Relaxed point defects in LiNb5O8 (P21/c)

Each is one defect in a periodic cell, named by the atoms that it adds and removes. Nearby atoms may have rearranged, and its site needn't be the most stable one. Unless it was free, the lattice is the bulk crystal's, which may come from another functional.

One O vacancy (Li8Nb40O63, charge +2), loosely relaxed in r2SCAN:
111
Lattice="-4.7136 0 -9.5051 8.1329 -9.7237 0.0358 -8.1329 -9.7237 -0.0358" pbc="T T T"
Li -5.806 -13.879 -9.252
O -5.658 -11.974 -9.338
Nb 2.35 -8.457 -9.328
Nb -5.705 -8.39 -9.311
O -5.696 -2.259 -9.328
Li -5.876 -4.228 -9.246
O -9.112 -7.506 -8.781
O -1.008 -7.505 -8.671
Nb -9.097 -11.178 -8.595
Nb -0.949 -11.229 -8.561
Nb -10.821 -8.695 -8.559
Nb -2.665 -8.705 -8.374
O -2.691 -2.608 -8.396
O -2.71 -12.262 -8.344
O -4.403 -14.57 -8.135
O 3.666 -9.779 -8.076
O -4.381 -4.808 -8.119
O -4.454 -9.746 -8.043
O -6.229 -7.258 -7.756
O 1.943 -7.331 -7.713
Nb -6.171 -10.962 -7.623
Nb 1.944 -10.996 -7.574
Nb -7.794 -8.542 -7.552
Nb 0.367 -8.58 -7.524
O -7.747 -12.303 -7.401
O 0.362 -12.334 -7.324
O -9.49 -9.71 -7.285
O -1.406 -9.779 -7.247
O -1.556 -14.601 -7.023
O -3.373 -7.363 -7.007
O -1.58 -4.861 -7.021
O -3.351 -17.146 -6.915
Nb -3.342 -13.512 -6.748
Nb -3.325 -3.76 -6.711
Nb -4.909 -15.776 -6.554
O -4.904 -12.166 -6.552
Nb -4.947 -5.999 -6.57
O -4.904 -2.411 -6.482
O -6.668 -14.612 -6.167
O 1.325 -9.786 -6.16
O -6.805 -9.745 -6.221
O -6.671 -4.866 -6.134
O -8.396 -7.349 -5.994
O -0.281 -7.321 -5.949
Nb -0.314 -3.797 -5.824
Nb -2.091 -16.063 -5.73
Nb -0.344 -13.571 -5.748
Nb -2.076 -6.324 -5.694
O -1.991 -12.367 -5.518
O -1.974 -2.639 -5.522
Li -5.413 -9.056 -4.992
Nb -5.36 -13.312 -4.935
Li 2.703 -9.05 -4.943
O -5.529 -7.195 -4.938
O 2.543 -7.202 -4.874
Nb -5.363 -3.598 -4.889
O -7.332 -12.28 -4.661
Nb 0.658 -15.907 -4.564
Nb 0.65 -6.145 -4.563
O 0.771 -12.345 -4.54
Li 0.596 -10.458 -4.468
Li -7.51 -10.412 -4.532
O -2.72 -16.832 -3.984
O -2.682 -7.084 -3.961
Nb -4.41 -15.643 -3.79
Nb -2.667 -13.146 -3.809
Nb -4.392 -5.933 -3.774
Nb -2.671 -3.426 -3.803
O -4.426 -12.108 -3.599
O 3.712 -12.104 -3.524
O -6.095 -9.785 -3.395
O 1.961 -4.847 -3.357
O 1.959 -14.585 -3.313
O 2.002 -9.774 -3.296
O 0.219 -17.068 -2.982
O 0.222 -7.281 -2.953
Nb 0.245 -3.679 -2.965
Nb -1.385 -15.825 -2.786
Nb 0.235 -13.354 -2.834
Nb -1.356 -5.972 -2.706
O -1.329 -2.283 -2.654
O -1.364 -12.02 -2.58
O -3.084 -14.613 -2.514
O -3.108 -4.883 -2.482
O -3.289 -9.733 -2.293
O 4.866 -9.728 -2.222
O -5.072 -7.239 -2.187
O 2.995 -7.165 -2.112
Nb -5.062 -10.869 -2.009
Nb 3.084 -10.834 -1.923
O 1.472 -12.123 -1.762
Nb -6.643 -8.606 -1.816
Nb 1.467 -8.549 -1.821
O -6.597 -12.269 -1.718
O -0.417 -14.585 -1.469
O -8.36 -9.763 -1.444
O -0.258 -9.707 -1.389
O -0.328 -4.784 -1.389
O -2.006 -17.085 -1.259
Nb 6.128 -10.798 -1.094
O -1.969 -7.222 -1.12
Nb -2.028 -10.747 -1.048
Nb -3.775 -8.242 -1.029
Nb 4.244 -8.271 -0.925
O -3.677 -11.951 -0.794
O 4.462 -11.978 -0.758
O 0.86 -17.145 -0.152
Li 0.995 -15.296 -0.223
Nb -7.066 -11.014 -0.178
Li 1.32 -4.332 -0.229
Nb 1.064 -11.01 -0.105

One O vacancy (Li8Nb40O63, charge -2, atomic moments summing to 1.9 μB), loosely relaxed in r2SCAN:
111
Lattice="-4.7136 0 -9.5051 8.1329 -9.7237 0.0358 -8.1329 -9.7237 -0.0358" pbc="T T T"
O -5.595 -12.046 -9.361
O -5.573 -2.341 -9.37
Li -5.729 -13.896 -9.263
Nb -5.726 -8.403 -9.324
Nb 2.35 -8.432 -9.311
Li -5.709 -4.186 -9.274
O -9.115 -7.494 -8.777
O -1.07 -7.496 -8.708
Nb -9.062 -11.153 -8.585
Nb -0.967 -11.2 -8.588
Nb -10.818 -8.665 -8.549
Nb -2.673 -8.707 -8.391
O -2.731 -12.258 -8.342
O -2.693 -2.505 -8.346
O -4.316 -4.874 -8.156
O -4.384 -14.612 -8.1
O -4.468 -9.727 -8.064
O 3.666 -9.73 -8.085
O -6.222 -7.269 -7.757
Nb -6.225 -10.901 -7.721
Nb 1.904 -10.899 -7.714
O 1.907 -7.31 -7.678
Nb -7.761 -8.6 -7.541
Nb 0.357 -8.627 -7.505
O -7.786 -12.258 -7.375
O 0.337 -12.28 -7.353
O -9.529 -9.69 -7.278
O -1.423 -9.776 -7.225
O -1.582 -14.595 -7.006
O -3.364 -7.383 -6.976
O -1.583 -4.854 -7.028
O -3.353 -17.138 -6.89
Nb -3.355 -13.482 -6.74
Nb -3.352 -3.736 -6.749
Nb -4.927 -6.008 -6.56
Nb -4.929 -15.791 -6.546
O -4.928 -12.174 -6.534
O -4.917 -2.428 -6.541
O -6.679 -14.615 -6.155
O -6.771 -9.712 -6.154
O -6.677 -4.873 -6.175
O 1.35 -9.746 -6.114
O -8.431 -7.363 -5.965
O -0.309 -7.373 -5.896
Nb -0.321 -13.529 -5.766
Nb -2.078 -16.043 -5.688
Nb -2.065 -6.297 -5.699
Nb -0.324 -3.809 -5.748
O -2.008 -12.373 -5.527
O -2.002 -2.636 -5.529
Li 2.698 -9.057 -4.968
Li -5.427 -9.04 -5
Nb -5.367 -13.314 -4.937
O -5.55 -7.194 -4.939
Nb -5.37 -3.572 -4.949
O 2.583 -7.204 -4.843
Nb 0.646 -15.892 -4.576
O -7.294 -12.274 -4.633
O 0.801 -12.284 -4.584
Nb 0.635 -6.161 -4.573
Li -7.435 -10.424 -4.538
Li 0.667 -10.433 -4.498
O -2.733 -16.823 -3.956
O -2.697 -7.098 -3.975
Nb -2.651 -13.156 -3.797
Nb -4.393 -5.924 -3.805
Nb -2.662 -3.424 -3.803
Nb -4.431 -15.661 -3.716
O -4.428 -12.124 -3.584
O 3.694 -12.112 -3.546
O 1.952 -14.584 -3.355
O -6.082 -9.742 -3.386
O 2.028 -9.745 -3.298
O 1.942 -4.847 -3.339
O 0.199 -17.027 -2.978
Nb 0.183 -3.67 -2.958
Nb 0.206 -13.398 -2.922
O 0.22 -7.293 -2.94
Nb -1.381 -15.727 -2.77
Nb -1.36 -5.969 -2.738
O -1.375 -12.047 -2.6
O -1.368 -2.316 -2.627
O -3.142 -14.604 -2.48
O -3.13 -4.879 -2.489
O -3.293 -9.72 -2.294
O 4.807 -9.727 -2.267
O -5.057 -7.226 -2.188
Nb -5.061 -10.856 -2.018
O 2.978 -7.132 -2.024
Nb 3.069 -10.86 -1.949
O -6.627 -12.175 -1.788
O 1.466 -12.139 -1.769
Nb -6.638 -8.569 -1.817
Nb 1.48 -8.54 -1.809
O -0.358 -14.584 -1.404
O -8.382 -9.719 -1.431
O -0.259 -9.7 -1.409
O -0.277 -4.881 -1.382
O -2.012 -16.94 -1.173
O -1.988 -7.198 -1.127
Nb -2.014 -10.752 -0.993
Nb 6.113 -10.767 -0.955
Nb -3.756 -8.25 -1.007
Nb 4.389 -8.322 -0.895
O 4.449 -11.985 -0.781
O -3.702 -11.941 -0.806
Li 1.265 -5.13 -0.3
O 0.884 -17.12 -0.151
Li 0.991 -15.279 -0.233
Nb -7.069 -11.014 -0.197
Nb 1.054 -11.012 -0.132

One O vacancy (Li8Nb40O63, charge -4, atomic moments summing to 1.7 μB), loosely relaxed in r2SCAN:
111
Lattice="-4.7136 0 -9.5051 8.1329 -9.7237 0.0358 -8.1329 -9.7237 -0.0358" pbc="T T T"
O -5.579 -2.331 -9.364
O -5.588 -12.06 -9.349
Nb -5.775 -8.442 -9.347
Nb 2.359 -8.432 -9.301
Li -5.693 -4.166 -9.273
Li -5.668 -13.895 -9.248
O -9.134 -7.46 -8.757
O -0.999 -7.494 -8.716
Nb -9.072 -11.141 -8.57
Nb -10.811 -8.654 -8.551
Nb -0.938 -11.146 -8.542
Nb -2.686 -8.672 -8.511
O -2.688 -12.241 -8.331
O -2.707 -2.478 -8.327
O -4.288 -14.573 -8.129
O -4.465 -9.735 -8.117
O 3.673 -9.727 -8.081
O -4.356 -4.858 -8.127
O -6.211 -7.287 -7.755
Nb -6.229 -10.886 -7.725
Nb 1.906 -10.894 -7.7
O 1.938 -7.298 -7.695
Nb -7.785 -8.592 -7.546
Nb 0.358 -8.593 -7.49
O 0.345 -12.273 -7.352
O -7.79 -12.237 -7.363
O -9.556 -9.697 -7.249
O -1.413 -9.709 -7.216
O -1.585 -4.851 -7.025
O -3.291 -17.075 -6.906
O -3.343 -7.386 -6.907
Nb -3.31 -13.475 -6.733
Nb -3.354 -3.731 -6.746
Nb -4.918 -6.031 -6.559
Nb -4.864 -15.748 -6.534
O -4.888 -12.126 -6.509
O -4.919 -2.42 -6.541
O -6.656 -14.59 -6.169
O -6.776 -9.701 -6.157
O -6.686 -4.864 -6.194
O 1.357 -9.73 -6.119
O -8.456 -7.299 -5.996
O -0.29 -7.345 -5.913
Nb -0.34 -13.529 -5.76
Nb -2.058 -6.293 -5.704
Nb -0.313 -3.808 -5.73
Nb -2.088 -16.045 -5.591
O -1.989 -12.341 -5.521
O -2.002 -2.628 -5.526
Nb -5.354 -13.302 -4.956
Li -5.433 -9.027 -5.009
Li 2.681 -9.032 -4.959
Nb -5.378 -3.577 -4.954
O -5.56 -7.189 -4.934
O 2.581 -7.191 -4.885
Nb 0.627 -15.862 -4.587
O -7.287 -12.262 -4.623
O 0.793 -12.26 -4.576
Nb 0.657 -6.148 -4.57
Li -7.408 -10.423 -4.542
Li 0.687 -10.414 -4.501
O -2.717 -7.103 -3.989
O -2.736 -16.878 -3.925
Nb -4.402 -15.644 -3.761
Nb -2.664 -13.171 -3.787
Nb -4.403 -5.921 -3.792
Nb -2.662 -3.437 -3.812
O -4.42 -12.103 -3.591
O 3.699 -12.112 -3.564
O 1.951 -14.584 -3.361
O -6.077 -9.732 -3.39
O 2.042 -9.754 -3.349
O 1.959 -4.846 -3.349
O 0.204 -17.015 -2.978
Nb 0.194 -13.43 -2.964
O 0.208 -7.303 -2.975
Nb 0.189 -3.696 -2.963
Nb -1.361 -5.994 -2.769
Nb -1.367 -15.696 -2.749
O -1.375 -12.065 -2.605
O -1.378 -2.342 -2.611
O -3.143 -14.591 -2.453
O -3.137 -4.88 -2.493
O 4.834 -9.752 -2.253
O -3.292 -9.747 -2.282
O -5.052 -7.2 -2.178
O 3.068 -7.223 -2.131
Nb -5.067 -10.852 -2.013
Nb 3.066 -10.866 -1.977
O -6.639 -12.158 -1.801
O 1.499 -12.179 -1.753
Nb 1.515 -8.57 -1.774
Nb -6.618 -8.549 -1.821
O -0.338 -14.58 -1.376
O -8.379 -9.715 -1.423
O -0.244 -9.731 -1.385
O -0.351 -4.872 -1.389
O -2.011 -16.967 -1.169
O -2.003 -7.243 -1.182
Nb -2.021 -10.792 -0.99
Nb 6.107 -10.789 -0.958
Nb -3.772 -8.299 -0.968
Nb 4.361 -8.307 -0.931
O -3.716 -11.952 -0.785
O 4.423 -11.969 -0.756
Li 1.005 -15.289 -0.261
O 0.876 -17.12 -0.151
Nb -7.068 -11.007 -0.203
Nb 1.069 -11.031 -0.154
Li 0.994 -5.566 -0.245
O 0.87 -7.404 -0.148

One O vacancy (Li8Nb40O63, charge -5, atomic moments summing to 0.8 μB), loosely relaxed in r2SCAN:
111
Lattice="-4.7136 0 -9.5051 8.1329 -9.7237 0.0358 -8.1329 -9.7237 -0.0358" pbc="T T T"
O -5.579 -2.34 -9.375
O -5.58 -12.061 -9.346
Nb -5.774 -8.433 -9.34
Nb 2.357 -8.442 -9.307
Li -5.693 -4.173 -9.279
Li -5.661 -13.892 -9.245
O -9.133 -7.455 -8.76
O -0.992 -7.493 -8.712
Nb -9.073 -11.145 -8.563
Nb -10.809 -8.654 -8.564
Nb -0.937 -11.141 -8.546
Nb -2.685 -8.656 -8.501
O -2.684 -12.242 -8.33
O -2.706 -2.475 -8.323
O -4.28 -14.575 -8.132
O -4.461 -9.729 -8.11
O 3.675 -9.73 -8.089
O -4.37 -4.856 -8.133
Nb -6.228 -10.885 -7.723
Nb 1.906 -10.899 -7.71
O -6.218 -7.285 -7.746
O 1.942 -7.304 -7.699
Nb -7.785 -8.589 -7.545
Nb 0.364 -8.601 -7.489
O 0.345 -12.276 -7.358
O -7.787 -12.237 -7.368
O -9.561 -9.695 -7.252
O -1.41 -9.71 -7.212
O -1.6 -4.852 -7.039
O -3.286 -17.072 -6.91
O -3.333 -7.372 -6.893
Nb -3.304 -13.479 -6.733
Nb -3.366 -3.743 -6.739
O -4.923 -2.421 -6.553
Nb -4.864 -15.745 -6.532
O -4.881 -12.129 -6.506
Nb -4.899 -6.023 -6.543
O -6.651 -14.589 -6.176
O -6.781 -9.7 -6.154
O -6.689 -4.864 -6.192
O 1.365 -9.738 -6.12
O -8.462 -7.303 -5.99
O -0.279 -7.373 -5.903
Nb -0.336 -13.53 -5.76
Nb -2.012 -6.278 -5.681
Nb -0.313 -3.816 -5.719
Nb -2.089 -16.043 -5.592
O -1.989 -12.341 -5.521
O -1.984 -2.625 -5.523
Nb -5.357 -13.303 -4.956
Li -5.44 -9.021 -5.009
Li 2.679 -9.036 -4.957
Nb -5.379 -3.574 -4.95
O -5.581 -7.192 -4.935
O 2.594 -7.198 -4.887
Nb 0.625 -15.858 -4.586
O -7.27 -12.26 -4.623
O 0.78 -12.252 -4.577
Nb 0.656 -6.15 -4.573
Li -7.405 -10.43 -4.542
Li 0.687 -10.408 -4.502
O -2.734 -7.103 -3.992
O -2.736 -16.874 -3.924
Nb -4.406 -15.641 -3.764
Nb -2.664 -13.171 -3.787
Nb -4.405 -5.913 -3.806
Nb -2.713 -3.454 -3.838
O -4.413 -12.098 -3.599
O 3.687 -12.082 -3.576
O 1.946 -14.585 -3.355
O -6.074 -9.737 -3.394
O 1.96 -4.845 -3.353
O 2.032 -9.746 -3.348
O 0.2 -17.013 -2.979
Nb 0.194 -13.431 -2.967
O 0.213 -7.302 -2.964
Nb 0.172 -3.699 -2.974
Nb -1.35 -5.986 -2.773
Nb -1.368 -15.694 -2.748
O -1.378 -12.066 -2.604
O -1.39 -2.357 -2.625
O -3.144 -14.59 -2.452
O -3.121 -4.878 -2.476
O 4.833 -9.751 -2.255
O -3.286 -9.749 -2.278
O -5.055 -7.204 -2.175
O 3.069 -7.22 -2.126
Nb -5.067 -10.854 -2.015
Nb 3.062 -10.857 -1.979
O -6.631 -12.159 -1.808
Nb -6.616 -8.554 -1.82
Nb 1.516 -8.565 -1.762
O 1.496 -12.172 -1.749
O -0.343 -14.578 -1.373
O -8.381 -9.722 -1.43
O -0.244 -9.729 -1.374
O -0.339 -4.873 -1.385
O -2.011 -16.968 -1.169
O -2.004 -7.249 -1.185
Nb -2.022 -10.794 -0.978
Nb 6.107 -10.804 -0.969
Nb -3.774 -8.297 -0.973
Nb 4.36 -8.312 -0.928
O -3.718 -11.957 -0.781
O 4.417 -11.971 -0.759
Li 0.998 -15.293 -0.265
O 0.867 -17.12 -0.154
Nb -7.067 -11.016 -0.208
Li 0.993 -5.558 -0.239
Nb 1.069 -11.025 -0.147
O 0.87 -7.394 -0.137

One interstitial Li atom (Li9Nb40O64, charge +1), loosely relaxed in r2SCAN:
113
Lattice="-4.7136 0 -9.5051 8.1329 -9.7237 0.0358 -8.1329 -9.7237 -0.0358" pbc="T T T"
O -5.562 -12.057 -9.363
O -5.569 -2.307 -9.372
Li -5.701 -13.902 -9.257
Nb -5.765 -8.438 -9.336
Nb 2.361 -8.441 -9.338
Li -5.609 -4.131 -9.311
O -1.019 -7.482 -8.709
O -9.1 -7.434 -8.738
Nb -9.047 -11.184 -8.551
Nb -0.909 -11.152 -8.523
Nb -10.783 -8.675 -8.508
Nb -2.675 -8.66 -8.431
O -2.724 -12.165 -8.288
O -2.725 -2.479 -8.332
O -4.309 -14.629 -8.06
O -4.462 -9.716 -8.11
O 3.683 -9.703 -8.11
O -4.331 -4.899 -8.136
O -6.334 -7.212 -7.802
Li -8.122 -5.97 -7.79
Nb -6.194 -10.9 -7.731
Nb 1.913 -10.872 -7.699
O 1.931 -7.287 -7.715
Nb -7.774 -8.69 -7.534
Nb 0.351 -8.618 -7.502
O -7.764 -12.287 -7.383
O 0.35 -12.228 -7.312
O -9.581 -9.719 -7.244
O -1.434 -9.7 -7.205
O -1.533 -14.592 -7.051
O -1.597 -4.867 -7.026
O -3.33 -17.14 -6.908
O -3.386 -7.42 -6.892
Nb -3.353 -3.734 -6.765
Nb -3.314 -13.426 -6.727
Nb -4.949 -15.832 -6.638
Nb -4.949 -6.037 -6.581
O -4.907 -12.171 -6.526
O -4.915 -2.425 -6.547
O -6.672 -14.625 -6.173
O -6.73 -4.881 -6.214
O -6.737 -9.711 -6.129
O 1.408 -9.682 -6.115
O -8.421 -7.251 -6.048
O -0.287 -7.356 -5.914
Nb -0.328 -3.817 -5.782
Nb -2.069 -16.014 -5.659
Nb -0.334 -13.482 -5.689
Nb -2.064 -6.324 -5.714
O -2.025 -12.333 -5.525
O -2.001 -2.657 -5.542
Nb -5.375 -13.327 -4.955
Li -5.35 -9.038 -5.006
Li 2.803 -9.024 -4.977
Nb -5.392 -3.584 -4.989
O -5.571 -7.185 -4.936
O 2.658 -7.137 -4.896
Nb 0.644 -15.847 -4.569
O -7.318 -12.3 -4.637
O 0.861 -12.242 -4.572
Nb 0.636 -6.149 -4.581
Li -7.42 -10.443 -4.529
Li 0.734 -10.39 -4.498
O -2.747 -16.801 -3.975
O -2.725 -7.117 -3.988
Nb -2.626 -13.133 -3.781
Nb -4.397 -5.932 -3.797
Nb -2.655 -3.423 -3.812
Nb -4.425 -15.647 -3.674
O -4.474 -12.196 -3.525
O 3.667 -12.164 -3.536
O 1.949 -14.58 -3.378
O -6.033 -9.718 -3.298
O 2.114 -9.679 -3.289
O 1.928 -4.861 -3.338
O 0.178 -17.024 -2.981
O 0.188 -7.302 -2.969
Nb 0.19 -13.413 -2.943
Nb 0.194 -3.68 -2.94
Nb -1.419 -6.01 -2.773
Nb -1.381 -15.665 -2.743
O -1.368 -12.039 -2.603
O -1.384 -2.332 -2.615
O -3.167 -14.594 -2.478
O -3.149 -4.878 -2.501
O -3.356 -9.739 -2.265
O 4.786 -9.722 -2.24
O -5.054 -7.185 -2.198
O 3.038 -7.143 -2.1
Nb -5.051 -10.95 -1.993
Nb 3.095 -10.923 -1.979
Nb -6.651 -8.453 -1.944
Nb 1.456 -8.503 -1.853
O -6.688 -12.152 -1.822
O 1.493 -12.159 -1.756
O -8.381 -9.684 -1.45
O -0.315 -14.62 -1.364
O -0.248 -9.691 -1.4
O -0.348 -4.882 -1.432
O -2.018 -16.916 -1.149
O -2.013 -7.199 -1.147
Nb -2.01 -10.762 -0.973
Nb 6.113 -10.756 -0.966
Nb -3.737 -8.3 -0.954
Nb 4.386 -8.273 -0.909
O -3.713 -11.954 -0.786
O 4.417 -11.94 -0.76
Li 1.07 -5.585 -0.273
O 0.975 -17.19 -0.194
Li 1.073 -15.287 -0.239
Nb -7.069 -11.013 -0.19
Nb 1.064 -11.008 -0.167
O 0.942 -7.456 -0.161

One interstitial Nb atom (Li8Nb41O64, charge +1), loosely relaxed in r2SCAN:
113
Lattice="-4.7136 0 -9.5051 8.1329 -9.7237 0.0358 -8.1329 -9.7237 -0.0358" pbc="T T T"
Li -5.574 -13.942 -9.364
O -5.594 -2.345 -9.356
O -5.541 -12.075 -9.337
Nb -5.784 -8.418 -9.33
Nb 2.389 -8.403 -9.31
Li -5.725 -4.199 -9.246
O -9.197 -7.324 -8.779
O -1.037 -7.531 -8.746
Nb -9.054 -11.229 -8.584
Nb -10.82 -8.835 -8.565
Nb -0.904 -11.155 -8.545
O -2.719 -12.137 -8.256
Nb -2.713 -8.622 -8.314
O -2.719 -2.504 -8.314
Nb -2.638 -15.814 -8.226
O -4.196 -14.571 -8.211
O 3.665 -9.774 -8.104
O -4.484 -9.706 -8.056
O -4.327 -4.907 -8.08
Nb -6.227 -10.883 -7.729
Nb 1.902 -10.888 -7.689
O -6.243 -7.27 -7.713
O 1.934 -7.247 -7.709
Nb -7.791 -8.6 -7.551
Nb 0.389 -8.587 -7.517
O 0.342 -12.259 -7.342
O -7.806 -12.243 -7.335
O -9.537 -9.752 -7.276
O -1.495 -14.5 -7.192
O -1.409 -9.682 -7.226
O -3.445 -17.146 -6.954
O -1.613 -4.857 -6.987
O -3.406 -7.436 -6.821
Nb -3.351 -3.711 -6.728
Nb -3.372 -13.343 -6.643
O -4.945 -12.135 -6.504
Nb -4.964 -6.03 -6.544
O -4.932 -2.428 -6.509
Nb -5.011 -15.701 -6.448
O -6.697 -14.557 -6.16
O -6.795 -9.697 -6.177
O -6.671 -4.839 -6.169
O 1.366 -9.713 -6.113
O -8.458 -7.293 -5.972
O -0.286 -7.325 -5.927
Nb -0.323 -13.533 -5.769
Nb -2.05 -6.306 -5.665
Nb -0.34 -3.793 -5.726
Nb -2.023 -15.932 -5.614
O -1.989 -12.321 -5.504
O -2.019 -2.648 -5.496
Li 2.741 -9.064 -4.952
Li -5.403 -9.046 -5.017
Nb -5.384 -13.255 -4.866
O -5.544 -7.179 -4.889
O 2.582 -7.208 -4.857
Nb -5.368 -3.583 -4.924
Nb 0.656 -15.876 -4.628
O -7.331 -12.278 -4.59
O 0.757 -12.315 -4.553
Nb 0.648 -6.153 -4.563
Li -7.456 -10.412 -4.55
Li 0.629 -10.4 -4.522
O -2.799 -16.861 -3.961
O -2.737 -7.113 -3.956
Nb -2.696 -13.173 -3.795
Nb -2.669 -3.425 -3.765
Nb -4.445 -15.623 -3.705
Nb -4.396 -5.94 -3.728
O -4.417 -12.058 -3.586
O 3.68 -12.132 -3.494
O -6.075 -9.74 -3.39
O 1.954 -14.565 -3.291
O 2.014 -9.737 -3.289
O 1.926 -4.845 -3.311
O 0.183 -7.33 -2.987
O 0.293 -16.951 -2.941
Nb -1.403 -15.779 -2.856
Nb 0.182 -3.694 -2.901
Nb 0.199 -13.243 -2.836
Nb -1.404 -6.008 -2.753
O -1.373 -12.019 -2.58
O -1.382 -2.352 -2.57
O -3.098 -14.616 -2.451
O -3.142 -4.891 -2.45
O -3.288 -9.724 -2.29
O 4.841 -9.742 -2.269
O 3.029 -7.179 -2.101
O -5.115 -7.139 -2.078
Nb -5.063 -10.853 -1.999
Nb 3.109 -10.84 -1.937
Nb 1.468 -8.502 -1.853
O -6.627 -12.191 -1.825
Nb -6.633 -8.646 -1.809
Li 1.349 -15.697 -1.731
O 1.47 -12.103 -1.736
O -0.312 -14.606 -1.553
O -8.388 -9.731 -1.435
O -0.35 -4.905 -1.382
O -0.241 -9.696 -1.35
O -1.978 -16.995 -1.247
O -2.016 -7.227 -1.154
Nb -3.743 -8.338 -0.97
Nb -2.011 -10.772 -0.95
Nb 6.114 -10.768 -0.942
Nb 4.395 -8.295 -0.946
O -3.689 -11.968 -0.794
O 4.419 -11.97 -0.753
Nb -7.091 -11.082 -0.225
Li 1.07 -5.57 -0.234
O 1.021 -17.01 -0.141
Nb 1.066 -10.973 -0.094
O 0.985 -7.471 -0.135

One interstitial Nb atom (Li8Nb41O64, charge +3), loosely relaxed in r2SCAN:
113
Lattice="-4.7136 0 -9.5051 8.1329 -9.7237 0.0358 -8.1329 -9.7237 -0.0358" pbc="T T T"
Li -5.626 -13.947 -9.371
O -5.72 -12.015 -9.34
Nb -5.801 -8.459 -9.34
Nb 2.382 -8.383 -9.302
O -5.69 -2.257 -9.329
Li -5.807 -4.16 -9.229
O -1.009 -7.486 -8.73
O -9.206 -7.341 -8.718
Nb -0.975 -11.146 -8.558
Nb -9.085 -11.225 -8.495
Nb -10.835 -8.831 -8.549
Nb -2.698 -8.681 -8.514
O -2.724 -12.196 -8.288
O -2.733 -2.468 -8.263
Nb -2.674 -15.781 -8.23
O -4.236 -14.556 -8.185
O 3.648 -9.79 -8.081
O -4.477 -9.749 -8.116
O -4.352 -4.864 -8.055
O -6.23 -7.336 -7.723
O 1.95 -7.221 -7.701
Nb 1.935 -10.972 -7.568
Nb -6.196 -10.899 -7.639
Nb -7.834 -8.627 -7.528
Nb 0.346 -8.486 -7.536
O 0.362 -12.296 -7.387
O -7.782 -12.246 -7.337
O -1.505 -14.504 -7.203
O -9.586 -9.755 -7.207
O -1.349 -9.686 -7.246
O -3.444 -17.128 -6.96
O -1.59 -4.858 -6.982
O -3.339 -7.423 -6.897
Nb -3.318 -3.728 -6.698
Nb -3.361 -13.338 -6.63
Nb -4.925 -6.108 -6.628
O -4.933 -12.096 -6.451
O -4.933 -2.454 -6.538
Nb -5.025 -15.677 -6.431
O -6.757 -9.704 -6.169
O 1.321 -9.729 -6.207
O -6.645 -4.878 -6.189
O -6.688 -14.544 -6.127
O -8.463 -7.307 -5.968
O -0.229 -7.281 -5.962
Nb -0.298 -13.529 -5.828
Nb -2.047 -6.333 -5.695
Nb -0.328 -3.804 -5.688
Nb -2.009 -15.934 -5.611
O -1.95 -12.325 -5.522
O -2.008 -2.643 -5.489
Li -5.344 -9.031 -4.979
Li 2.761 -9.053 -4.942
O -5.509 -7.149 -4.924
Nb -5.359 -3.6 -4.918
Nb -5.37 -13.246 -4.815
O 2.612 -7.197 -4.845
Nb 0.663 -15.872 -4.637
O -7.312 -12.265 -4.568
O 0.783 -12.298 -4.629
Li -7.443 -10.405 -4.504
Li 0.602 -10.386 -4.506
Nb 0.67 -6.157 -4.512
O -2.805 -16.831 -3.958
O -2.723 -7.118 -3.978
Nb -2.703 -13.197 -3.831
Nb -2.678 -3.423 -3.764
Nb -4.439 -15.621 -3.657
Nb -4.362 -5.925 -3.743
O -4.378 -12.054 -3.539
O 3.679 -12.11 -3.548
O -6.035 -9.727 -3.354
O 2.013 -9.748 -3.353
O 1.982 -14.596 -3.304
O 1.928 -4.839 -3.274
O 0.185 -7.325 -2.962
O 0.309 -16.945 -2.94
Nb 0.296 -13.331 -2.935
Nb 0.177 -3.702 -2.896
Nb -1.384 -15.763 -2.836
O -1.254 -11.984 -2.703
Nb -1.379 -6.033 -2.741
O -1.394 -2.327 -2.57
O -3.134 -4.899 -2.46
O -3.06 -14.605 -2.427
O 4.84 -9.723 -2.254
O -3.257 -9.746 -2.178
O 3.004 -7.159 -2.071
O -5.105 -7.114 -2.058
Nb 3.062 -10.822 -1.974
Nb -5.078 -10.857 -1.937
O -6.627 -12.194 -1.789
O 1.497 -12.164 -1.754
Nb -6.664 -8.643 -1.792
Nb 1.488 -8.567 -1.768
Li 1.352 -15.693 -1.716
O -0.297 -14.572 -1.538
O -8.403 -9.739 -1.429
O -0.242 -9.734 -1.409
O -0.412 -4.866 -1.356
O -1.957 -17.02 -1.25
Nb -1.946 -10.898 -1.216
O -2.029 -7.321 -1.177
Nb 6.074 -10.762 -1.014
Nb 4.349 -8.246 -0.962
Nb -3.843 -8.292 -0.936
O 4.425 -11.946 -0.758
O -3.652 -11.907 -0.715
Li 1.01 -5.566 -0.236
Nb 1.016 -1.346 -0.174
O 1.012 -16.995 -0.134
Nb 1.053 -11.016 -0.133
O 0.811 -7.42 -0.123
